Relaxed point defects in InPSi8 (R3m)

Each is one defect in a periodic cell, named by the atoms that it adds and removes. Nearby atoms may have rearranged, and its site needn't be the most stable one. Unless it was free, the lattice is the bulk crystal's, which may come from another functional.

B in place of one Si atom (BIn7P7Si55, charge -1), relaxed in r2SCAN:
70
Lattice="-7.7983 -6.7535 0 1.9496 -10.1303 0 0 -2.2512 16.073" pbc="T T T"
In -3.889 -13.485 0.004
In -1.953 -10.134 0.001
In -7.786 -6.754 0.002
In -3.918 -6.758 0.003
In 0.004 -6.739 0.004
In -1.932 -3.397 0.003
P -5.837 -14.635 1.098
P 0.003 -11.264 1.091
P -3.941 -11.22 1.057
P -5.847 -7.944 1.056
P -1.942 -7.873 1.095
P -3.894 -4.506 1.097
P 0.07 -4.472 1.055
Si -5.856 -14.627 3.34
Si -0.009 -11.251 3.334
Si -3.917 -11.24 3.309
Si -5.859 -7.888 3.306
Si -1.957 -7.869 3.338
Si -3.907 -4.497 3.339
Si 0.008 -4.486 3.306
Si -5.847 -12.376 4.099
Si -1.956 -12.375 4.095
Si -3.901 -9.002 4.101
Si -0.002 -9.006 4.11
Si -5.848 -5.638 4.093
Si -1.937 -5.617 4.092
Si 0.001 -2.248 4.106
Si -3.905 -15.761 6.462
Si -5.855 -12.376 6.464
Si -1.957 -12.379 6.467
Si -3.907 -9.004 6.468
Si -0.012 -9.007 6.478
Si -1.949 -5.621 6.462
Si -0.007 -2.241 6.476
Si -3.896 -13.512 7.235
Si -5.849 -10.13 7.245
Si -3.892 -6.756 7.24
Si 0.003 -6.758 7.241
Si -5.846 -16.877 7.263
Si -1.957 -10.139 7.261
Si -1.941 -3.38 7.255
Si -5.856 -16.861 9.635
Si -3.908 -13.504 9.6
Si -5.858 -10.135 9.608
Si -1.976 -10.146 9.633
Si -3.902 -6.751 9.608
Si -0.001 -6.754 9.605
Si -1.937 -3.384 9.63
Si -5.842 -14.607 10.42
Si -1.943 -14.631 10.379
Si -3.924 -11.276 10.421
Si 0.004 -11.259 10.384
Si -5.847 -7.881 10.377
Si -1.944 -7.89 10.378
Si 0.026 -4.524 10.421
Si -1.913 -14.623 12.747
Si -0.003 -11.252 12.747
Si -1.969 -7.913 12.745
Si -5.877 -7.848 12.744
Si -5.846 -14.382 12.799
Si -4.129 -11.376 12.8
Si 0.212 -4.634 12.8
B -5.839 -12.392 13.412
Si -3.915 -15.697 13.481
Si -2.006 -12.356 13.48
Si -3.94 -9.062 13.48
Si 0.059 -8.966 13.481
Si -1.874 -5.644 13.481
Si 0.013 -2.32 13.479
In -5.841 -12.379 15.769

B in place of one Si atom (BIn16P16Si127, charge +1), loosely relaxed in r2SCAN:
160
Lattice="-15.5966 0 0 -7.7983 -13.5071 0 -7.7983 4.5024 16.073" pbc="T T T"
In -21.441 -10.134 0.002
In -17.542 -10.137 0.003
In -13.644 -10.137 0.002
In -9.738 -10.131 0.003
In -19.496 -6.761 0.007
In -15.59 -6.762 0.002
In -11.683 -6.755 0.006
In -13.635 -3.385 0.003
In -1.955 -3.387 0.001
In -11.692 -0.007 0.002
In -7.797 -0.012 0.007
In -3.904 -0.012 0.001
In -7.785 -6.672 0.061
In -9.663 -3.42 0.06
In -5.922 -3.428 0.051
P -19.501 -11.27 1.112
P -15.602 -11.271 1.113
P -11.703 -11.272 1.109
P -7.803 -11.276 1.107
P -17.55 -7.892 1.113
P -13.647 -7.891 1.111
P -9.741 -7.888 1.111
P -5.862 -7.894 1.114
P -15.605 -4.517 1.111
P -11.69 -4.511 1.112
P -3.923 -4.514 1.115
P -5.861 -1.158 1.115
P -13.656 -1.14 1.107
P -9.758 -1.149 1.113
P -1.959 -1.142 1.108
P -7.811 -4.52 1.371
Si -23.38 -11.252 3.347
Si -11.687 -11.253 3.349
Si -15.584 -4.505 3.349
Si -17.54 -1.127 3.347
Si -13.632 -1.127 3.347
Si -19.481 -11.252 3.351
Si -15.585 -11.263 3.353
Si -17.537 -7.875 3.353
Si -13.626 -7.874 3.351
Si -21.456 -7.812 3.355
Si -9.703 -7.808 3.352
Si -19.557 -4.511 3.355
Si -11.607 -4.51 3.352
B -7.775 -4.498 3.351
Si -9.69 -1.179 3.354
Si -5.884 -1.18 3.356
Si -9.529 -5.511 4.047
Si -6.06 -5.515 4.049
Si -23.388 -9 4.111
Si -19.51 -8.985 4.113
Si -15.588 -9.01 4.118
Si -11.668 -8.985 4.112
Si -17.573 -5.626 4.113
Si -13.609 -5.624 4.111
Si -7.799 -2.499 4.05
Si -19.505 -2.261 4.113
Si -15.594 -2.257 4.117
Si -11.684 -2.261 4.109
Si -17.542 1.122 4.118
Si -13.639 1.121 4.117
Si -9.736 1.091 4.111
Si -5.853 1.093 4.113
Si -21.464 -5.618 6.415
Si -9.716 -5.615 6.416
Si -7.792 -2.282 6.416
Si -23.387 -8.998 6.472
Si -19.492 -9.004 6.468
Si -15.59 -9.007 6.477
Si -11.687 -9.003 6.468
Si -17.544 -5.63 6.469
Si -13.635 -5.628 6.467
Si -19.499 -2.259 6.473
Si -15.592 -2.257 6.476
Si -11.683 -2.259 6.469
Si -17.541 1.122 6.476
Si -13.64 1.124 6.476
Si -9.74 1.118 6.467
Si -5.844 1.117 6.469
Si -25.336 -10.131 7.241
Si -21.441 -10.131 7.243
Si -17.545 -10.137 7.239
Si -13.638 -10.137 7.238
Si -15.59 -6.752 7.24
Si -23.391 -6.745 7.241
Si -19.513 -6.744 7.212
Si -11.67 -6.743 7.212
Si -21.452 -3.388 7.24
Si -17.546 -3.38 7.242
Si -13.638 -3.378 7.242
Si -9.732 -3.386 7.241
Si -19.492 -0.007 7.243
Si -15.591 -0.004 7.244
Si -11.691 -0.007 7.24
Si -7.794 -0.029 7.213
Si -25.338 -10.137 9.601
Si -21.44 -10.136 9.602
Si -17.542 -10.136 9.599
Si -13.637 -10.137 9.598
Si -23.389 -6.759 9.598
Si -19.497 -6.754 9.577
Si -15.591 -6.754 9.6
Si -11.685 -6.755 9.577
Si -21.44 -3.382 9.597
Si -17.539 -3.381 9.602
Si -13.642 -3.381 9.601
Si -9.743 -3.382 9.598
Si -19.488 -0.005 9.603
Si -15.591 -0.005 9.602
Si -11.691 -0.004 9.6
Si -7.792 -0.012 9.578
Si -25.339 -7.883 10.36
Si -21.438 -7.881 10.36
Si -17.546 -7.88 10.355
Si -13.636 -7.881 10.353
Si -23.389 -4.506 10.362
Si -19.49 -4.508 10.36
Si -15.59 -4.501 10.377
Si -11.691 -4.509 10.361
Si -21.441 -1.13 10.361
Si -17.538 -1.13 10.371
Si -13.64 -1.129 10.368
Si -9.739 -1.13 10.359
Si -19.485 2.244 10.375
Si -15.59 2.246 10.369
Si -11.694 2.245 10.374
Si -7.791 2.241 10.354
Si -25.337 -7.885 12.72
Si -21.442 -7.884 12.72
Si -17.545 -7.882 12.717
Si -13.637 -7.882 12.715
Si -23.389 -4.508 12.72
Si -19.491 -4.506 12.72
Si -15.591 -4.494 12.742
Si -11.69 -4.507 12.721
Si -21.438 -1.133 12.721
Si -17.536 -1.128 12.733
Si -13.645 -1.129 12.729
Si -9.743 -1.134 12.719
Si -19.478 2.24 12.74
Si -15.592 2.241 12.731
Si -11.702 2.24 12.738
Si -7.791 2.24 12.716
Si -27.286 -9.009 13.484
Si -23.389 -9.011 13.487
Si -19.493 -9.01 13.483
Si -15.591 -9.01 13.468
Si -25.337 -5.633 13.484
Si -21.439 -5.633 13.483
Si -17.541 -5.63 13.484
Si -13.64 -5.632 13.483
Si -23.388 -2.256 13.483
Si -19.487 -2.255 13.487
Si -11.692 -2.256 13.486
Si -15.589 -2.239 13.523
Si -21.437 1.119 13.484
Si -17.526 1.113 13.523
Si -13.654 1.113 13.515
Si -9.743 1.118 13.482
In -7.796 4.493 16.062

B in place of one Si atom (BIn16P16Si127, atomic moments summing to 0.5 μB), relaxed in r2SCAN:
160
Lattice="-15.5966 0 0 -7.7983 -13.5071 0 -7.7983 4.5024 16.073" pbc="T T T"
In -21.445 -10.125 0.01
In -17.545 -10.133 0.009
In -13.645 -10.135 0.009
In -9.741 -10.124 0.011
In -19.498 -6.753 0.013
In -15.592 -6.757 0.009
In -11.684 -6.756 0.012
In -13.634 -3.381 0.011
In -1.958 -3.381 0.009
In -11.692 -0.006 0.01
In -7.801 -0.009 0.012
In -3.907 -0.009 0.009
In -7.789 -6.663 0.074
In -9.665 -3.42 0.071
In -5.928 -3.424 0.067
P -19.503 -11.265 1.106
P -15.601 -11.264 1.112
P -11.7 -11.264 1.106
P -7.803 -11.266 1.108
P -17.551 -7.884 1.111
P -13.648 -7.885 1.111
P -9.741 -7.88 1.113
P -5.86 -7.883 1.113
P -15.603 -4.507 1.106
P -11.691 -4.509 1.112
P -3.919 -4.505 1.114
P -13.655 -1.133 1.108
P -9.756 -1.142 1.113
P -5.86 -1.146 1.113
P -1.956 -1.133 1.108
P -7.806 -4.514 1.367
Si -19.49 -11.257 3.349
Si -11.694 -11.254 3.349
Si -15.593 -4.502 3.348
Si -15.59 -11.259 3.355
Si -23.393 -11.248 3.351
Si -17.549 -7.877 3.355
Si -13.639 -7.875 3.354
Si -21.465 -7.808 3.358
Si -9.716 -7.808 3.357
Si -19.565 -4.513 3.358
Si -11.618 -4.512 3.356
B -7.795 -4.499 3.364
Si -9.697 -1.178 3.358
Si -5.89 -1.184 3.357
Si -17.547 -1.13 3.35
Si -13.635 -1.125 3.351
Si -9.535 -5.507 4.04
Si -6.063 -5.508 4.043
Si -7.801 -2.498 4.042
Si -23.394 -8.993 4.105
Si -19.518 -8.986 4.11
Si -15.598 -9.004 4.117
Si -11.679 -8.982 4.108
Si -17.576 -5.624 4.109
Si -13.617 -5.623 4.109
Si -19.507 -2.259 4.108
Si -15.594 -2.25 4.112
Si -11.687 -2.258 4.106
Si -17.547 1.122 4.112
Si -13.65 1.127 4.111
Si -9.737 1.099 4.108
Si -5.858 1.095 4.109
Si -21.468 -5.615 6.411
Si -9.721 -5.616 6.41
Si -7.796 -2.282 6.411
Si -23.393 -9.002 6.467
Si -19.495 -9 6.467
Si -15.594 -9.006 6.478
Si -11.693 -9 6.465
Si -17.552 -5.63 6.466
Si -13.639 -5.632 6.466
Si -19.497 -2.254 6.469
Si -15.595 -2.252 6.471
Si -11.693 -2.254 6.468
Si -17.545 1.125 6.471
Si -13.645 1.123 6.47
Si -9.742 1.12 6.466
Si -5.852 1.119 6.466
Si -25.344 -10.128 7.239
Si -21.444 -10.129 7.237
Si -17.55 -10.134 7.235
Si -13.641 -10.134 7.235
Si -23.394 -6.744 7.231
Si -19.519 -6.74 7.213
Si -15.597 -6.748 7.234
Si -11.673 -6.741 7.212
Si -21.453 -3.382 7.232
Si -17.546 -3.378 7.24
Si -13.646 -3.379 7.238
Si -9.74 -3.383 7.23
Si -19.497 0 7.239
Si -15.596 0 7.241
Si -11.694 -0.001 7.24
Si -7.798 -0.028 7.211
Si -25.339 -10.132 9.6
Si -21.445 -10.133 9.597
Si -17.548 -10.135 9.595
Si -13.639 -10.136 9.596
Si -23.393 -6.754 9.588
Si -15.594 -6.751 9.595
Si -19.506 -6.75 9.58
Si -11.683 -6.749 9.579
Si -21.445 -3.381 9.589
Si -17.546 -3.378 9.6
Si -13.643 -3.378 9.598
Si -9.743 -3.381 9.587
Si -19.492 -0.004 9.599
Si -15.593 -0.003 9.6
Si -11.696 -0.006 9.6
Si -7.795 -0.017 9.578
Si -17.551 -7.876 10.348
Si -13.638 -7.877 10.348
Si -7.796 2.242 10.348
Si -25.339 -7.878 10.363
Si -21.448 -7.879 10.362
Si -23.393 -4.504 10.366
Si -19.498 -4.502 10.363
Si -15.595 -4.496 10.373
Si -11.691 -4.501 10.361
Si -21.443 -1.131 10.361
Si -17.543 -1.126 10.373
Si -13.646 -1.127 10.373
Si -9.745 -1.132 10.362
Si -19.486 2.246 10.375
Si -15.594 2.249 10.371
Si -11.701 2.246 10.372
Si -25.343 -7.883 12.723
Si -21.441 -7.884 12.722
Si -17.546 -7.88 12.711
Si -13.64 -7.879 12.711
Si -23.391 -4.505 12.725
Si -19.49 -4.507 12.724
Si -15.593 -4.492 12.741
Si -11.696 -4.505 12.722
Si -21.44 -1.126 12.722
Si -17.538 -1.126 12.735
Si -13.648 -1.127 12.735
Si -9.743 -1.127 12.723
Si -19.481 2.242 12.743
Si -15.592 2.242 12.733
Si -11.703 2.243 12.739
Si -7.794 2.244 12.711
Si -27.293 -9.006 13.49
Si -23.392 -9.007 13.488
Si -19.491 -9.007 13.489
Si -15.593 -9.006 13.469
Si -25.343 -5.63 13.487
Si -21.441 -5.632 13.487
Si -17.541 -5.631 13.49
Si -13.645 -5.63 13.489
Si -23.39 -2.251 13.487
Si -19.492 -2.253 13.488
Si -11.694 -2.252 13.488
Si -15.593 -2.237 13.53
Si -21.442 1.125 13.49
Si -17.529 1.116 13.527
Si -13.655 1.117 13.525
Si -9.744 1.125 13.489
In -7.797 4.5 16.07
